Relaxed structures from a DFT study of P on Se's site in free-standing monolayer 1T-SnSe2

They can include metastable forms and reference structures, such as a clean host or a free molecule. Learned potentials proposed many of the starting structures, and made any amorphous part.

A slab (PSe71Sn36, charge +2, net moment 1 μB), relaxed in r2SCAN+rVV10:
108
Lattice="22.8928 0 0 -11.4464 19.8258 0 0 0 19" pbc="T T F"
Se 0.002 4.462 7.573
Se 4.018 4.54 7.555
Se 18.877 4.541 7.556
Se -1.941 7.777 7.699
Se 1.947 7.777 7.699
Se 5.777 7.776 7.75
Se 1.777 1.095 7.843
Se 5.662 1.076 7.845
Se 9.529 1.101 7.834
Se 13.372 1.101 7.837
Se 7.679 4.399 7.773
Se 11.45 4.405 7.816
Se 15.219 4.399 7.777
Se 9.56 7.72 7.809
Se 13.338 7.72 7.81
Se 17.12 7.776 7.751
Se 7.65 11.035 7.843
Se 15.248 11.034 7.842
Se -3.831 11.054 7.813
Se 0.003 11.06 7.792
Se 3.837 11.055 7.813
Se 17.237 1.076 7.851
Se 21.132 1.102 7.853
Se 11.449 11.016 7.864
Se -1.913 14.347 7.852
Se 1.92 14.347 7.854
Se 9.545 14.314 7.942
Se 13.353 14.313 7.941
Se -5.744 14.352 7.899
Se 5.751 14.354 7.901
Se -3.849 17.627 7.885
Se 0.004 17.627 7.853
Se 3.856 17.629 7.89
Se -7.703 17.61 8.024
Se 7.711 17.613 8.028
Se 11.45 17.642 8.249
Sn 2.13 3.56 8.977
Sn 20.763 3.564 8.978
P 0.012 1.478 9.225
Sn 0.003 6.698 9.222
Sn 5.785 3.326 9.322
Sn 17.112 3.326 9.329
Sn -3.86 6.705 9.269
Sn 3.865 6.704 9.269
Sn 7.661 0.004 9.43
Sn 11.449 0.004 9.422
Sn 15.238 0.005 9.436
Sn 9.558 3.313 9.401
Sn 13.34 3.313 9.404
Sn 7.653 6.619 9.358
Sn 11.449 6.604 9.402
Sn 15.244 6.619 9.361
Sn -5.727 9.928 9.394
Sn 5.732 9.928 9.393
Sn 9.542 9.892 9.426
Sn 13.356 9.892 9.427
Sn -1.906 9.957 9.353
Sn 1.912 9.957 9.353
Sn -3.804 13.227 9.436
Sn 0.003 13.241 9.416
Sn 3.81 13.228 9.437
Sn -1.894 16.531 9.445
Sn 1.901 16.531 9.447
Sn 11.45 13.149 9.507
Sn -7.6 13.161 9.474
Sn 7.606 13.162 9.475
Sn -5.688 16.509 9.517
Sn 5.695 16.51 9.522
Sn 9.466 16.343 9.638
Sn 13.435 16.342 9.637
Sn -7.569 19.817 9.563
Sn 7.575 19.819 9.571
Sn 11.451 19.111 10.368
Se 3.648 2.341 10.849
Se -1.885 5.481 10.769
Se 1.891 5.48 10.767
Se 19.249 2.345 10.853
Se 5.68 5.511 10.881
Se 17.219 5.514 10.883
Se -3.788 8.791 10.931
Se 0.003 8.799 10.897
Se 3.794 8.79 10.93
Se 7.594 2.222 10.971
Se 11.448 2.214 10.995
Se 15.302 2.223 10.977
Se 9.527 5.509 10.971
Se 13.37 5.509 10.973
Se 7.615 8.789 10.974
Se 11.449 8.787 10.998
Se 15.283 8.79 10.976
Se -5.688 12.076 11.025
Se -1.892 12.108 10.987
Se 1.898 12.107 10.988
Se 5.694 12.075 11.025
Se 0.003 15.424 11.021
Se -1.901 18.742 11.017
Se 1.906 18.742 11.02
Se 9.521 12.067 11.052
Se 13.378 12.067 11.052
Se -7.543 15.314 11.139
Se 7.551 15.315 11.141
Se -3.782 15.419 11.052
Se 3.788 15.419 11.055
Se -5.668 18.752 11.09
Se 5.675 18.751 11.096
Se 11.449 15.339 11.186
Se -9.251 18.571 11.441
Se 9.263 18.574 11.445

A slab (PSe71Sn36, charge +2, net moment 1 μB), relaxed in r2SCAN+rVV10:
108
Lattice="22.8928 0 0 -11.4464 19.8258 0 0 0 19" pbc="T T F"
Se 2.172 1.136 7.732
Se 20.803 1.174 7.68
Se 18.899 4.544 7.807
Se 11.453 17.432 7.847
Se 17.129 1.124 7.997
Se -0.019 4.399 7.961
Se 15.191 4.446 8.011
Se -1.893 7.752 8.044
Se 17.14 7.787 8.034
Se 9.521 14.298 8.046
Se 5.801 1.134 8.069
Se 9.561 1.115 8.132
Se 13.35 1.118 8.11
Se 7.649 4.434 8.095
Se 11.433 4.426 8.091
Se 3.859 4.459 8.051
Se 1.925 7.738 8.082
Se 5.729 7.737 8.104
Se 9.534 7.73 8.089
Se 13.336 7.741 8.062
Se 3.816 11.042 8.127
Se 7.623 11.028 8.099
Se 11.443 11.015 8.065
Se 15.265 11.05 8.088
Se -3.809 11.054 8.112
Se 0.016 11.053 8.122
Se -5.707 14.345 8.132
Se 5.721 14.34 8.122
Se 13.381 14.313 8.056
Se -7.612 17.634 8.105
Se -3.796 17.646 8.148
Se 3.827 17.641 8.128
Se 7.634 17.623 8.063
Se 1.917 14.348 8.152
Se -1.895 14.35 8.151
Se 0.012 17.646 8.157
Sn 0.038 0.055 8.523
Sn 20.774 3.513 9.199
Sn 19.022 0.021 9.517
Sn 17.1 3.358 9.514
Sn 3.909 0.036 9.588
Sn 2.017 3.384 9.571
Sn 15.243 6.649 9.615
Sn -3.846 6.713 9.571
Sn 0.011 6.659 9.629
Sn 11.453 13.19 9.627
Sn -9.51 16.473 9.621
Sn 9.536 16.463 9.599
Sn 7.671 0.02 9.714
Sn 11.456 0.024 9.724
Sn 15.243 0.021 9.675
Sn 5.775 3.336 9.659
Sn 9.556 3.331 9.694
Sn 13.338 3.336 9.661
Sn 7.64 6.635 9.683
Sn 11.443 6.634 9.665
Sn 3.833 6.66 9.678
Sn 1.91 9.944 9.699
Sn 5.728 9.936 9.696
Sn 9.536 9.921 9.669
Sn 13.357 9.928 9.657
Sn -5.729 9.958 9.671
Sn -1.899 9.955 9.679
Sn -7.615 13.224 9.686
Sn -3.799 13.242 9.72
Sn 0.008 13.244 9.73
Sn 3.813 13.234 9.722
Sn 7.623 13.213 9.679
Sn -5.688 16.528 9.723
Sn -1.89 16.541 9.741
Sn 1.909 16.541 9.736
Sn 5.707 16.524 9.702
P -0.006 0.156 11.035
Se 19.31 2.236 10.982
Se -1.93 5.428 11.065
Se 17.211 5.498 11.132
Se 3.825 2.162 11.207
Se 15.342 2.247 11.205
Se 1.879 5.537 11.223
Se 13.379 5.534 11.227
Se -3.816 8.81 11.233
Se -0.012 8.806 11.249
Se 11.455 8.835 11.242
Se 15.273 8.816 11.231
Se 9.551 12.142 11.237
Se 13.353 12.136 11.237
Se 11.452 15.426 11.167
Se 7.66 15.47 11.245
Se 5.802 18.794 11.223
Se 7.631 2.231 11.273
Se 11.479 2.238 11.282
Se 5.708 5.508 11.251
Se 9.547 5.536 11.262
Se 3.812 8.826 11.274
Se 7.637 8.829 11.266
Se -5.724 12.136 11.28
Se -1.904 12.126 11.294
Se 1.912 12.129 11.301
Se 5.737 12.145 11.285
Se -3.808 15.439 11.314
Se 0.011 15.443 11.32
Se -7.651 15.457 11.269
Se 3.835 15.452 11.306
Se -9.597 18.684 11.316
Se 9.575 18.682 11.28
Se -5.763 18.758 11.269
Se -1.902 18.752 11.315
Se 1.942 18.764 11.299

A slab (PSe71Sn36, net moment 1 μB), relaxed in r2SCAN+rVV10:
108
Lattice="22.8928 0 0 -11.4464 19.8258 0 0 0 19" pbc="T T F"
Se 1.943 1.083 7.893
Se 5.74 1.103 7.919
Se 9.548 1.101 7.931
Se 13.355 1.1 7.943
Se 17.157 1.101 7.945
Se 20.948 1.087 7.913
Se -0.005 4.443 7.914
Se 3.828 4.418 7.923
Se 7.637 4.41 7.929
Se 11.449 4.406 7.936
Se 15.258 4.406 7.941
Se 19.058 4.416 7.934
Se -1.913 7.72 7.941
Se 1.913 7.723 7.941
Se 5.726 7.716 7.939
Se 9.54 7.712 7.936
Se 13.354 7.709 7.935
Se 17.166 7.711 7.938
Se -3.813 11.014 7.937
Se 0.002 11.017 7.947
Se 7.629 11.015 7.943
Se 11.444 11.012 7.933
Se 15.262 11.011 7.929
Se -5.717 14.313 7.924
Se -1.902 14.317 7.938
Se 9.534 14.315 7.937
Se 13.352 14.312 7.923
Se -7.624 17.61 7.915
Se -3.807 17.62 7.924
Se 0.006 17.621 7.941
Se 7.62 17.613 7.941
Se 11.442 17.608 7.92
Se 3.815 11.019 7.95
Se 1.91 14.319 7.951
Se 5.718 14.317 7.951
Se 3.814 17.621 7.95
Sn 11.447 -0.001 9.516
Sn 15.258 -0.002 9.526
Sn 1.949 3.323 9.481
Sn 5.738 3.3 9.504
Sn 9.543 3.303 9.508
Sn 13.35 3.303 9.518
Sn 17.153 3.301 9.524
Sn 20.938 3.331 9.492
Sn -3.82 6.625 9.522
Sn 0.001 6.612 9.511
Sn 3.819 6.623 9.518
Sn 7.633 6.61 9.512
Sn 11.446 6.609 9.513
Sn 15.259 6.61 9.516
Sn -5.724 9.918 9.511
Sn -1.908 9.917 9.52
Sn 1.908 9.917 9.526
Sn 5.724 9.917 9.523
Sn 9.539 9.913 9.515
Sn 13.354 9.913 9.509
Sn -7.628 13.215 9.5
Sn -3.814 13.217 9.509
Sn 0 13.218 9.524
Sn 3.815 13.218 9.531
Sn 7.628 13.215 9.522
Sn 11.447 13.215 9.507
Sn -9.527 16.511 9.5
Sn -5.719 16.518 9.496
Sn -1.906 16.521 9.51
Sn 1.907 16.521 9.526
Sn 5.72 16.519 9.528
Sn 9.528 16.513 9.516
Sn -7.626 19.823 9.483
Sn -3.81 19.824 9.5
Sn 7.629 19.824 9.512
Sn 11.451 19.783 9.478
P 0.002 2.202 10.757
Se 3.838 2.195 11.071
Se 7.64 2.202 11.082
Se 11.443 2.204 11.092
Se 15.249 2.206 11.101
Se 19.058 2.202 11.091
Se -1.917 5.525 11.089
Se 1.917 5.52 11.083
Se 5.726 5.503 11.083
Se 9.54 5.506 11.087
Se 13.352 5.509 11.092
Se 17.167 5.51 11.093
Se -3.825 8.823 11.096
Se -0.002 8.812 11.095
Se 3.823 8.817 11.101
Se 7.634 8.81 11.093
Se 11.448 8.812 11.089
Se 15.26 8.815 11.088
Se -5.726 12.119 11.084
Se -1.912 12.119 11.095
Se 1.906 12.117 11.105
Se 5.726 12.115 11.104
Se 9.543 12.115 11.091
Se 13.357 12.117 11.081
Se -7.625 15.412 11.076
Se -3.818 15.421 11.082
Se -0.005 15.422 11.098
Se 3.814 15.421 11.107
Se 7.631 15.411 11.1
Se 11.452 15.42 11.079
Se -9.521 18.708 11.068
Se -5.722 18.723 11.068
Se -1.911 18.724 11.086
Se 1.904 18.726 11.101
Se 5.724 18.725 11.098
Se 9.533 18.71 11.082

A slab (PSe71Sn36, net moment 1 μB), relaxed in r2SCAN+rVV10:
108
Lattice="22.8928 0 0 -11.4464 19.8258 0 0 0 19" pbc="T T F"
Se 20.815 1.19 7.623
Se 2.12 1.111 7.807
Se 18.914 4.551 7.791
Se 7.584 17.57 7.831
Se 17.11 1.117 7.876
Se 15.215 4.454 7.944
Se 3.775 17.605 7.945
Se 11.48 17.642 7.87
Se 5.799 1.111 8.006
Se 9.564 1.102 8.005
Se 13.341 1.105 7.972
Se 7.668 4.449 8.007
Se 11.449 4.44 7.996
Se 9.544 7.736 8.027
Se 13.345 7.753 8.014
Se 17.149 7.773 8.012
Se 7.616 11.011 8.024
Se 11.455 11.05 8.026
Se 1.886 14.28 8.022
Se 5.694 14.264 7.974
Se 9.545 14.312 7.971
Se 13.366 14.329 8.009
Se -3.813 17.621 8.047
Se -0.005 17.614 8.01
Se 0.086 4.247 8.137
Se 3.763 4.375 8.128
Se 1.901 7.628 8.11
Se -1.876 7.673 8.062
Se 5.7 7.683 8.068
Se -3.806 11.017 8.077
Se -0.004 10.979 8.071
Se 3.793 10.966 8.052
Se 15.256 11.07 8.059
Se -5.725 14.331 8.088
Se -1.913 14.291 8.057
Se -7.594 17.657 8.063
Sn 22.779 0.16 8.953
Sn 20.746 3.43 9.196
Sn 7.573 19.776 9.37
Sn 17.11 3.314 9.46
Sn 5.696 16.502 9.5
Sn 9.486 16.541 9.479
Sn 13.354 16.504 9.524
Sn 3.788 19.811 9.513
Sn 7.672 0.011 9.608
Sn 3.9 0.067 9.573
Sn 5.821 3.339 9.595
Sn 9.585 3.316 9.581
Sn 13.355 3.316 9.561
Sn 7.652 6.639 9.617
Sn 11.451 6.636 9.595
Sn 15.244 6.64 9.569
Sn -3.85 6.672 9.57
Sn -5.739 9.949 9.641
Sn 5.714 9.894 9.625
Sn 9.541 9.94 9.608
Sn 13.348 9.947 9.616
Sn -0.003 13.197 9.63
Sn 3.8 13.191 9.595
Sn 7.609 13.215 9.568
Sn 11.435 13.249 9.592
Sn -1.901 16.517 9.617
Sn 1.898 16.505 9.571
Sn 0.009 19.824 9.578
Sn 0.017 6.535 9.692
Sn 3.819 6.555 9.7
Sn -1.9 9.894 9.651
Sn 1.898 9.87 9.661
Sn -7.63 13.25 9.653
Sn -3.808 13.22 9.656
Sn -5.702 16.543 9.663
Sn 2.03 3.108 9.793
Se 19.177 2.184 10.926
Se 9.496 18.773 10.881
Se 5.727 18.756 11.041
P 0.568 1.249 11.123
Se 15.317 2.197 11.098
Se -1.974 5.381 11.088
Se 17.172 5.478 11.092
Se 3.817 15.421 11.134
Se 7.62 15.435 11.092
Se 11.406 15.518 11.114
Se 1.923 18.727 11.136
Se 7.737 2.222 11.172
Se 11.5 2.204 11.157
Se 5.796 5.525 11.218
Se 9.572 5.524 11.171
Se 13.37 5.522 11.151
Se -3.826 8.791 11.212
Se -0.02 8.756 11.243
Se 3.816 8.776 11.235
Se 7.646 8.838 11.199
Se 11.455 8.831 11.185
Se 15.247 8.812 11.191
Se -1.902 12.102 11.224
Se 1.907 12.105 11.205
Se 5.717 12.117 11.174
Se -5.739 12.15 11.238
Se 9.536 12.177 11.168
Se 13.335 12.167 11.194
Se -3.807 15.419 11.227
Se 0.016 15.413 11.185
Se -7.671 15.493 11.222
Se -1.882 18.738 11.182
Se -5.696 18.754 11.198
Se 4.111 2.221 11.256
Se 1.888 5.404 11.284
Se -9.505 19.286 11.377

A slab (PSe71Sn36, charge +1), relaxed in r2SCAN+rVV10:
108
Lattice="22.8928 0 0 -11.4464 19.8258 0 0 0 19" pbc="T T F"
Se 20.835 1.19 7.593
Se 18.917 4.546 7.737
Se 2.125 1.119 7.817
Se 17.116 1.119 7.822
Se 7.576 17.57 7.773
Se 11.506 17.655 7.834
Se 13.336 1.104 7.917
Se 11.445 4.425 7.932
Se 15.211 4.438 7.883
Se 13.347 7.744 7.936
Se 11.443 11.028 7.941
Se 5.688 14.275 7.915
Se 9.546 14.319 7.894
Se 13.368 14.284 7.89
Se 3.777 17.599 7.893
Se 5.776 1.102 8.003
Se 9.552 1.098 7.966
Se 7.648 4.43 7.966
Se -1.869 7.678 8.022
Se 5.695 7.685 8.018
Se 9.536 7.729 7.955
Se 17.154 7.774 7.953
Se -3.805 11.013 8.033
Se -0.001 10.978 8.035
Se 3.785 10.964 8.005
Se 7.616 11.005 7.956
Se 15.27 11.048 7.985
Se -5.719 14.34 8.04
Se -1.915 14.304 8.023
Se 1.882 14.283 7.979
Se -3.814 17.621 8.02
Se -0.017 17.607 7.971
Se -7.619 17.665 8.048
Se 0.085 4.234 8.117
Se 3.761 4.374 8.106
Se 1.899 7.639 8.077
Sn 22.785 0.171 8.973
Sn 20.743 3.436 9.148
Sn 7.578 19.779 9.314
Sn 17.11 3.313 9.404
Sn 13.363 16.426 9.383
Sn 5.694 16.502 9.442
Sn 9.484 16.539 9.405
Sn 9.582 3.313 9.532
Sn 13.352 3.311 9.496
Sn 11.449 6.628 9.52
Sn 15.244 6.633 9.5
Sn -3.848 6.672 9.52
Sn 9.537 9.932 9.53
Sn 13.348 9.933 9.532
Sn 3.799 13.193 9.547
Sn 7.606 13.213 9.499
Sn 11.43 13.226 9.499
Sn 1.897 16.507 9.528
Sn 0.005 19.823 9.532
Sn 3.788 19.81 9.458
Sn 7.665 0.014 9.587
Sn 3.879 0.079 9.604
Sn 5.82 3.343 9.574
Sn 7.65 6.638 9.56
Sn -5.735 9.941 9.582
Sn -1.897 9.896 9.613
Sn 1.9 9.877 9.625
Sn 5.713 9.895 9.569
Sn -7.62 13.227 9.576
Sn -3.804 13.218 9.616
Sn -0.001 13.2 9.597
Sn -5.699 16.543 9.631
Sn -1.901 16.518 9.587
Sn 0.019 6.543 9.662
Sn 3.822 6.564 9.666
Sn 2.034 3.124 9.786
Se 9.501 18.758 10.829
Se 19.198 2.192 10.873
Se 15.316 2.2 11.04
Se -1.977 5.382 11.045
Se 17.169 5.473 11.034
Se 7.625 15.437 11.024
Se 11.455 15.539 11.007
Se 5.734 18.745 10.983
P 0.553 1.31 11.126
Se 7.743 2.229 11.144
Se 11.507 2.212 11.103
Se 9.576 5.525 11.111
Se 13.37 5.514 11.081
Se 7.66 8.85 11.134
Se 11.452 8.837 11.104
Se 15.247 8.814 11.119
Se 5.725 12.118 11.116
Se 9.542 12.172 11.091
Se 13.331 12.158 11.105
Se 3.83 15.429 11.083
Se -7.711 15.497 11.138
Se -1.88 18.73 11.148
Se 1.925 18.728 11.087
Se 4.122 2.25 11.25
Se 5.805 5.538 11.181
Se -3.836 8.799 11.162
Se -0.015 8.769 11.208
Se 3.819 8.792 11.194
Se -5.744 12.138 11.181
Se -1.904 12.1 11.188
Se 1.913 12.106 11.167
Se -3.807 15.418 11.193
Se 0.015 15.419 11.15
Se -5.704 18.738 11.185
Se 1.889 5.421 11.26
Se -9.531 19.346 11.407

A slab (PSe71Sn36, charge +1), relaxed in r2SCAN+rVV10:
108
Lattice="22.8928 0 0 -11.4464 19.8258 0 0 0 19" pbc="T T F"
Se 20.235 0.674 7.41
Se 2.159 1.141 8.092
Se 19.006 4.448 8.114
Se 0.161 4.604 8.087
Se 4.089 4.564 8.066
Se 11.447 17.541 8.117
Se 16.922 1.059 8.219
P -0.924 1.668 8.218
Se 7.471 17.432 8.22
Se 5.865 1.117 8.276
Se 7.742 4.439 8.317
Se 15.211 4.416 8.274
Se -1.898 7.741 8.272
Se 9.582 7.736 8.345
Se 13.359 7.725 8.325
Se 17.158 7.742 8.275
Se 1.992 7.827 8.274
Se 5.807 7.791 8.317
Se 11.461 11.013 8.326
Se 15.275 11.023 8.327
Se 9.522 14.272 8.276
Se 13.375 14.294 8.277
Se -7.6 17.618 8.275
Se 9.571 1.106 8.396
Se 13.276 1.079 8.384
Se 11.466 4.412 8.363
Se -3.802 11.029 8.355
Se 0.012 11.029 8.381
Se 3.835 11.041 8.395
Se 7.646 11.029 8.363
Se -5.705 14.324 8.356
Se -1.904 14.322 8.411
Se 1.89 14.303 8.432
Se 5.664 14.264 8.384
Se -3.798 17.627 8.383
Se -0.023 17.616 8.433
Se 3.733 17.576 8.387
Sn 2.185 3.466 9.37
Sn 20.848 3.47 9.643
Sn 11.521 19.625 9.647
Sn 7.464 19.731 9.648
Sn 3.901 0.053 9.785
Sn 5.825 3.337 9.826
Sn 17.103 3.276 9.765
Sn -3.825 6.638 9.795
Sn 0.087 6.657 9.781
Sn 3.894 6.681 9.825
Sn -9.518 16.5 9.798
Sn 9.481 16.48 9.767
Sn 7.664 0.018 9.949
Sn 13.344 3.301 9.936
Sn 7.686 6.641 9.912
Sn 11.475 6.624 9.932
Sn 15.269 6.613 9.871
Sn -5.717 9.921 9.902
Sn -1.895 9.914 9.918
Sn 1.939 9.933 9.947
Sn 9.565 9.932 9.932
Sn 13.37 9.923 9.908
Sn -7.621 13.219 9.904
Sn 7.623 13.211 9.936
Sn 11.453 13.222 9.873
Sn -5.716 16.532 9.921
Sn 5.66 16.462 9.939
Sn 3.731 19.802 9.939
Sn 11.426 0.002 10.006
Sn 9.576 3.32 9.96
Sn 5.755 9.938 9.959
Sn -3.815 13.218 9.959
Sn -0.009 13.21 9.997
Sn 3.806 13.2 10.006
Sn -1.919 16.518 9.997
Sn 1.873 16.502 10.008
Se 19.11 2.134 11.179
Se 9.493 18.789 11.181
Se 3.735 2.309 11.269
Se -1.832 5.429 11.338
Se 1.958 5.386 11.267
Se -9.569 18.83 11.342
Se 5.74 5.518 11.42
Se 17.229 5.462 11.373
Se 11.437 15.495 11.375
Se 5.748 18.739 11.432
Se 7.611 2.24 11.509
Se 15.291 2.225 11.471
Se 9.566 5.533 11.516
Se 13.398 5.519 11.491
Se 0.015 8.746 11.468
Se -3.796 8.758 11.458
Se 3.837 8.776 11.508
Se 7.666 8.824 11.516
Se 11.479 8.831 11.503
Se 15.288 8.801 11.473
Se -5.732 12.111 11.507
Se -1.92 12.084 11.543
Se 9.57 12.149 11.492
Se 13.358 12.144 11.474
Se -3.849 15.426 11.544
Se 7.664 15.435 11.472
Se -7.667 15.464 11.461
Se -5.772 18.771 11.471
Se 11.453 2.226 11.561
Se 1.9 12.087 11.573
Se 5.746 12.111 11.561
Se -0.023 15.407 11.59
Se 3.806 15.411 11.58
Se -1.937 18.733 11.574
Se 1.895 18.722 11.58

A slab (PSe71Sn36, charge +2, net moment 1 μB), relaxed in HSE06:
108
Lattice="22.9362 0 0 -11.4681 19.8634 0 0 0 19" pbc="T T F"
Se 4.042 4.543 7.547
Se 18.894 4.543 7.549
Se -0.001 4.441 7.579
Se -1.951 7.782 7.695
Se 1.95 7.781 7.694
Se 7.698 4.4 7.787
Se 11.468 4.408 7.832
Se 15.238 4.4 7.788
Se 9.579 7.734 7.828
Se 13.358 7.734 7.828
Se 5.792 7.787 7.756
Se 17.145 7.788 7.758
Se -3.845 11.071 7.825
Se 0 11.077 7.796
Se 3.845 11.071 7.824
Se 1.759 1.105 7.867
Se 5.679 1.066 7.873
Se 9.546 1.092 7.858
Se 13.391 1.092 7.858
Se 17.258 1.067 7.874
Se 21.174 1.104 7.867
Se 11.469 11.038 7.898
Se 7.667 11.055 7.868
Se 15.27 11.055 7.87
Se -5.763 14.378 7.933
Se -1.921 14.37 7.874
Se 1.921 14.37 7.874
Se 5.763 14.378 7.932
Se -3.861 17.653 7.921
Se 0 17.651 7.88
Se 3.861 17.654 7.92
Se 9.56 14.335 7.983
Se 13.377 14.335 7.984
Se -7.723 17.641 8.068
Se 7.723 17.641 8.067
Se 11.469 17.654 8.278
Sn 2.155 3.56 8.947
Sn 20.781 3.56 8.95
P -0.001 1.471 9.245
Sn 0 6.692 9.198
Sn 5.804 3.324 9.323
Sn 17.132 3.324 9.324
Sn -3.872 6.712 9.253
Sn 3.873 6.711 9.25
Sn -1.912 9.965 9.338
Sn 1.912 9.964 9.337
Sn 9.577 3.313 9.405
Sn 13.359 3.313 9.406
Sn 7.668 6.626 9.357
Sn 11.468 6.612 9.405
Sn 15.268 6.626 9.358
Sn -5.741 9.941 9.393
Sn 5.741 9.941 9.392
Sn 9.558 9.906 9.44
Sn 13.379 9.906 9.44
Sn -3.813 13.244 9.443
Sn 3.813 13.244 9.442
Sn 0 13.257 9.415
Sn -3.789 19.861 9.448
Sn 0 19.859 9.433
Sn 3.79 19.861 9.448
Sn 7.618 13.181 9.496
Sn 11.468 13.169 9.536
Sn 15.319 13.181 9.498
Sn -5.7 16.534 9.543
Sn 5.701 16.534 9.542
Sn -1.9 16.554 9.46
Sn 1.901 16.554 9.46
Sn -7.573 19.851 9.591
Sn 7.575 19.851 9.59
Sn 9.479 16.368 9.667
Sn 13.458 16.368 9.667
Sn 11.468 19.141 10.371
Se -1.9 5.477 10.73
Se 1.9 5.475 10.729
Se 3.663 2.354 10.832
Se 19.274 2.353 10.833
Se 5.686 5.517 10.857
Se 17.25 5.517 10.858
Se -3.795 8.798 10.905
Se 0.001 8.799 10.861
Se 3.796 8.797 10.904
Se 7.613 2.224 10.966
Se 11.468 2.215 10.987
Se 15.323 2.224 10.966
Se 9.543 5.514 10.958
Se 13.393 5.514 10.959
Se 7.624 8.798 10.963
Se 11.468 8.795 10.993
Se 15.312 8.798 10.964
Se -5.697 12.087 11.02
Se -1.895 12.114 10.968
Se 1.896 12.114 10.968
Se 5.698 12.087 11.019
Se 0.001 15.439 11.016
Se -1.903 18.77 11.018
Se 1.904 18.77 11.018
Se 9.534 12.081 11.059
Se 13.402 12.082 11.06
Se -3.788 15.436 11.054
Se 3.789 15.436 11.053
Se -5.675 18.781 11.101
Se 5.676 18.781 11.1
Se -7.559 15.34 11.153
Se 7.56 15.34 11.152
Se 11.468 15.368 11.201
Se -9.284 18.608 11.453
Se 9.284 18.608 11.451

A slab (PSe71Sn36, charge +1), relaxed in HSE06:
108
Lattice="22.9362 0 0 -11.4681 19.8634 0 0 0 19" pbc="T T F"
Se 20.886 1.187 7.584
Se 18.945 4.555 7.728
Se 2.168 1.133 7.804
Se 17.163 1.117 7.822
Se 7.591 17.598 7.774
Se 11.537 17.69 7.836
Se 13.365 1.102 7.914
Se 11.458 4.426 7.939
Se 15.236 4.442 7.879
Se 13.367 7.751 7.937
Se 11.459 11.039 7.94
Se 5.7 14.297 7.917
Se 13.395 14.279 7.864
Se 9.567 14.357 7.901
Se 3.785 17.627 7.888
Se 5.789 1.101 8.026
Se 9.569 1.096 7.976
Se 7.654 4.432 7.988
Se -1.872 7.691 8.032
Se 5.702 7.695 8.04
Se 9.547 7.736 7.966
Se 17.186 7.782 7.954
Se -3.811 11.029 8.036
Se 0.002 10.993 8.045
Se 3.791 10.977 8.017
Se 7.631 11.024 7.964
Se 15.3 11.056 7.981
Se -1.917 14.326 8.026
Se 1.887 14.304 7.981
Se -5.726 14.36 8.038
Se -0.018 17.636 7.97
Se -3.82 17.651 8.027
Se 0.082 4.233 8.148
Se 3.763 4.38 8.141
Se 1.9 7.644 8.103
Se -7.634 17.696 8.056
Sn -0.061 0.191 8.905
Sn 20.77 3.447 9.128
Sn 13.399 16.414 9.333
Sn 7.604 19.808 9.304
Sn 17.14 3.317 9.384
Sn 5.706 16.532 9.425
Sn 9.5 16.579 9.407
Sn 3.798 19.843 9.438
Sn 9.599 3.313 9.533
Sn 13.376 3.312 9.482
Sn 11.468 6.635 9.513
Sn 15.271 6.64 9.485
Sn -3.856 6.687 9.512
Sn 9.553 9.946 9.522
Sn 13.372 9.945 9.516
Sn 3.806 13.214 9.537
Sn 7.62 13.238 9.489
Sn 11.449 13.244 9.48
Sn 1.901 16.534 9.51
Sn 0.007 19.856 9.518
Sn 7.682 0.008 9.588
Sn 3.887 0.08 9.61
Sn 5.833 3.347 9.591
Sn 7.662 6.648 9.566
Sn -1.901 9.911 9.607
Sn 1.902 9.892 9.627
Sn 5.723 9.912 9.568
Sn -5.745 9.953 9.57
Sn -7.627 13.237 9.556
Sn -3.809 13.237 9.603
Sn 0 13.221 9.587
Sn -1.903 16.544 9.575
Sn -5.707 16.567 9.62
Sn 0.013 6.552 9.673
Sn 3.827 6.575 9.684
Sn 2.05 3.126 9.814
Se 19.238 2.202 10.84
Se 9.512 18.793 10.808
Se 15.346 2.201 11.007
Se -1.997 5.401 11.024
Se 17.199 5.479 11.003
Se 7.636 15.461 11
Se 11.497 15.567 10.967
Se 5.741 18.779 10.951
P 0.557 1.291 11.079
Se 7.766 2.225 11.136
Se 11.535 2.21 11.079
Se 9.597 5.532 11.096
Se 13.397 5.52 11.053
Se -3.849 8.816 11.14
Se 15.274 8.826 11.089
Se 7.677 8.869 11.118
Se 11.475 8.852 11.079
Se 1.917 12.131 11.146
Se 5.735 12.142 11.094
Se 9.563 12.195 11.064
Se 13.357 12.177 11.068
Se 0.017 15.446 11.122
Se -7.727 15.506 11.096
Se 3.838 15.458 11.053
Se -1.878 18.758 11.125
Se 1.931 18.76 11.055
Se 5.82 5.552 11.18
Se -0.019 8.788 11.195
Se 3.826 8.812 11.185
Se -1.908 12.122 11.164
Se -5.754 12.152 11.152
Se -3.813 15.44 11.166
Se -5.712 18.762 11.167
Se 4.143 2.25 11.258
Se 1.889 5.43 11.261
Se -9.523 19.418 11.416
